Relaxed structures from a DFT study of an O vacancy in a stack of amorphous HfO2 between W(110) electrodes

They can include metastable forms and reference structures, such as a clean host or a free molecule. Learned potentials proposed many of the starting structures, and made any amorphous part.

A periodic cell (Hf52O104W80), relaxed in HSE06:
236
Lattice="10.3903 0 0 -0.9665 10.9352 0 0.1414 0.2053 28.308" pbc="T T T"
W 2.586 1.843 0.131
W -0.091 2.638 0.135
W 4.927 3.899 0.105
W 7.403 5.855 0.142
W 1.815 10.093 0.129
W 7.908 0.445 0.163
W 5.191 1.166 0.195
W 4.457 9.411 0.165
W 3.484 5.642 2.238
W 0.825 6.32 2.176
W 8.58 6.994 2.246
W 5.899 7.661 2.228
W 0.558 9.052 2.195
W 3.973 0.168 2.338
W 1.309 0.846 2.293
W 9.035 1.512 2.288
W 6.413 2.221 2.298
W 3.745 2.917 2.301
W 1.063 3.583 2.272
W 8.809 4.25 2.299
W 6.136 4.927 2.252
W 3.221 8.339 2.271
W 8.322 9.697 2.252
W 5.668 10.389 2.304
W 7.849 0.505 4.513
W 5.181 1.183 4.529
W 2.511 1.879 4.524
W -0.123 2.542 4.529
W 7.597 3.239 4.519
W 4.946 3.913 4.52
W 2.274 4.614 4.486
W -0.37 5.275 4.495
W 7.352 5.968 4.468
W 4.702 6.637 4.485
W 2.021 7.344 4.49
W -0.622 8.014 4.473
W 7.112 8.697 4.47
W 4.448 9.374 4.492
W 1.774 10.073 4.517
W -0.859 10.748 4.51
W 3.937 0.179 6.74
W 8.822 4.258 6.71
W 3.479 5.633 6.749
W 0.838 6.332 6.718
W 8.548 6.992 6.662
W 5.894 7.647 6.682
W 3.206 8.353 6.731
W 8.308 9.742 6.726
W 5.663 10.403 6.683
W 1.307 0.851 6.801
W 9.035 1.536 6.779
W 6.42 2.201 6.803
W 3.734 2.891 6.764
W 1.102 3.555 6.754
W 6.174 4.915 6.788
W 0.587 9.049 6.757
W 9.605 7.896 8.841
W 7.072 8.722 8.839
W 4.514 9.409 8.799
W 5.181 1.128 8.889
W 2.308 4.725 8.882
W -0.412 5.275 8.86
W 7.344 5.872 8.886
W 4.658 6.718 8.919
W -0.832 10.774 8.935
W -0.061 2.663 8.991
W 4.833 3.878 8.984
W 2.057 7.366 9.046
W 1.789 10.086 9.017
W 7.824 0.446 9.083
W 2.563 1.801 9.152
W 7.724 3.196 9.165
O 5.798 5.496 10.228
O 4.308 2.14 10.453
O 8.194 8.374 10.587
O 1.764 8.777 10.71
O 1.121 2.316 10.801
O 7.995 0.413 11.109
O 7.53 3.062 11.179
O -0.752 10.861 11.237
Hf -0.262 8.826 11.343
Hf 9.397 1.837 11.53
Hf 0.645 5.247 11.613
Hf 3.732 9.119 11.551
Hf 5.982 1.702 11.765
Hf 6.832 9.324 11.945
Hf 4.89 5.661 12.053
O 5.419 7.862 12.079
Hf 1.93 0.917 12.244
O 2.615 5.454 12.244
O -0.024 6.995 12.294
O 5.061 10.495 12.253
O 5.143 3.647 12.483
O 9.766 3.792 12.472
O 2.568 10.611 12.518
O 8.767 8.777 13.039
O 6.713 5.659 13.059
O 3.001 8.035 13.142
O 7.542 1.877 13.289
O 0.056 1.44 13.369
O 2.408 2.52 13.394
Hf 7.787 3.889 13.406
O 0.485 10.232 13.601
O 5.098 1.499 13.789
O 7.045 10.259 13.762
O 0.545 5.347 13.991
O 4.437 5.648 14.126
Hf 2.44 6.256 14.15
Hf 9.625 7.234 14.268
Hf 2.306 9.51 14.324
Hf 4.201 3.238 14.431
Hf 0.682 3.327 14.444
Hf 8.981 10.544 14.374
Hf 6.545 0.454 14.672
O 1.092 7.792 14.719
O 8.283 5.805 14.837
O 9.071 3.42 14.977
O 6.367 3.785 14.975
O 2.465 4.362 15.134
Hf 6.2 5.923 15.128
O 4.222 9.916 15.182
O 9.052 8.849 15.562
O 8.565 0.216 15.927
O 3.416 1.979 15.941
O 3.162 7.369 15.857
O 6.187 7.846 15.879
O 0.709 0.861 16.071
O 1.538 9.69 16.247
O -0.259 6.559 16.41
O 6.35 1.443 16.519
O 4.552 4.268 16.502
O 0.516 3.687 16.565
Hf 9.154 4.839 16.565
Hf 4.421 8.548 16.881
Hf 7.604 9.095 16.945
O 7.047 5.299 17.003
Hf 1.322 7.676 16.974
Hf 2.571 0.656 17.093
Hf 6.209 3.363 17.201
Hf 9.596 1.347 17.26
Hf 2.591 4.071 17.255
O 8.406 3.02 17.586
O 5.848 9.783 17.663
O 3.3 10.556 17.769
O 2.051 5.92 17.865
O 2.065 2.359 18.209
O 5.104 6.984 18.198
O 7.902 7.72 18.312
O 8.444 10.476 18.26
Hf 5.92 0.536 18.393
O 2.991 8.209 18.428
O 5.169 2.374 18.667
O 9.049 5.399 18.747
O 0.528 8.267 18.726
Hf 6.717 6.126 18.995
O 3.646 4.436 19.061
O 1.137 11.065 19.151
O 9.885 1.707 19.363
O 6.765 4.105 19.361
Hf 3.42 6.422 19.519
O 7.395 0.891 19.739
Hf 8.948 3.592 19.674
Hf 9.455 7.362 19.656
Hf 2.501 9.722 19.688
O 0.648 3.824 19.948
Hf 1.578 1.93 20.148
O 4.115 10.824 20.179
Hf 8.162 10.823 20.305
Hf 4.884 3.623 20.431
O 5.215 5.893 20.531
O 9.126 9.067 20.714
O 7.569 6.873 20.78
O 3.419 2.153 20.992
O 2.38 5.865 21.106
O 3.909 8.207 21.076
O -0.209 6.495 21.266
O 6.514 9.644 21.326
O 0.551 0.424 21.393
O 9.025 4.269 21.49
O 1.628 9.472 21.509
Hf 6.433 0.572 21.616
O 6.183 2.576 21.709
Hf 0.886 4.825 21.72
Hf 5.775 7.726 21.772
O 8.508 1.114 22.03
O 1.277 2.781 22.261
O 4.27 4.048 22.45
Hf -0.224 9.374 22.423
O 4.679 0.207 22.727
Hf 8.559 5.92 22.692
Hf 10.188 1.502 23.01
O 6.515 6.14 23.029
Hf 3.121 9.231 22.979
Hf 3.501 2.172 23.137
O 9.278 7.781 23.279
Hf 6.017 4.057 23.473
O 4.97 8.483 23.501
O 0.04 5.302 23.638
O 7.989 4.063 23.744
O 9.154 10.553 23.774
O 1.166 8.807 23.884
O 2.146 0.956 24.173
O 5.315 2.28 24.315
O 10.188 2.531 24.734
O 2.843 3.493 24.732
Hf 0.252 7.088 24.829
O 2.154 6.486 24.866
O 6.377 10.862 24.948
O 3.161 9.669 24.967
O 8.656 6.137 25.112
O 5.492 4.848 25.235
Hf 9.17 4.148 25.458
Hf 1.186 10.172 25.624
Hf 3.507 5.332 25.663
Hf 5.016 9.202 25.665
Hf 8.242 10.147 25.699
Hf 6.444 1.508 25.838
Hf 1.572 2.325 25.845
O 7.045 8.486 25.839
Hf 6.741 6.442 25.898
O -0.462 8.819 25.901
O 4.751 7.125 26.022
O 0.472 0.379 26.2
O 7.673 3.054 26.159
O 2.886 0.848 26.74
O 0.536 4.176 26.724
O 4.463 10.97 26.789
O 0.509 6.903 27.034
W 7.759 3.371 28.242
W -0.511 8.324 28.172
W 2.488 4.669 28.283
W -0.258 5.47 28.298
W 4.753 6.932 28.257
W 2.169 7.532 28.288
W 7.221 8.837 28.286
W -0.763 11.083 28.279
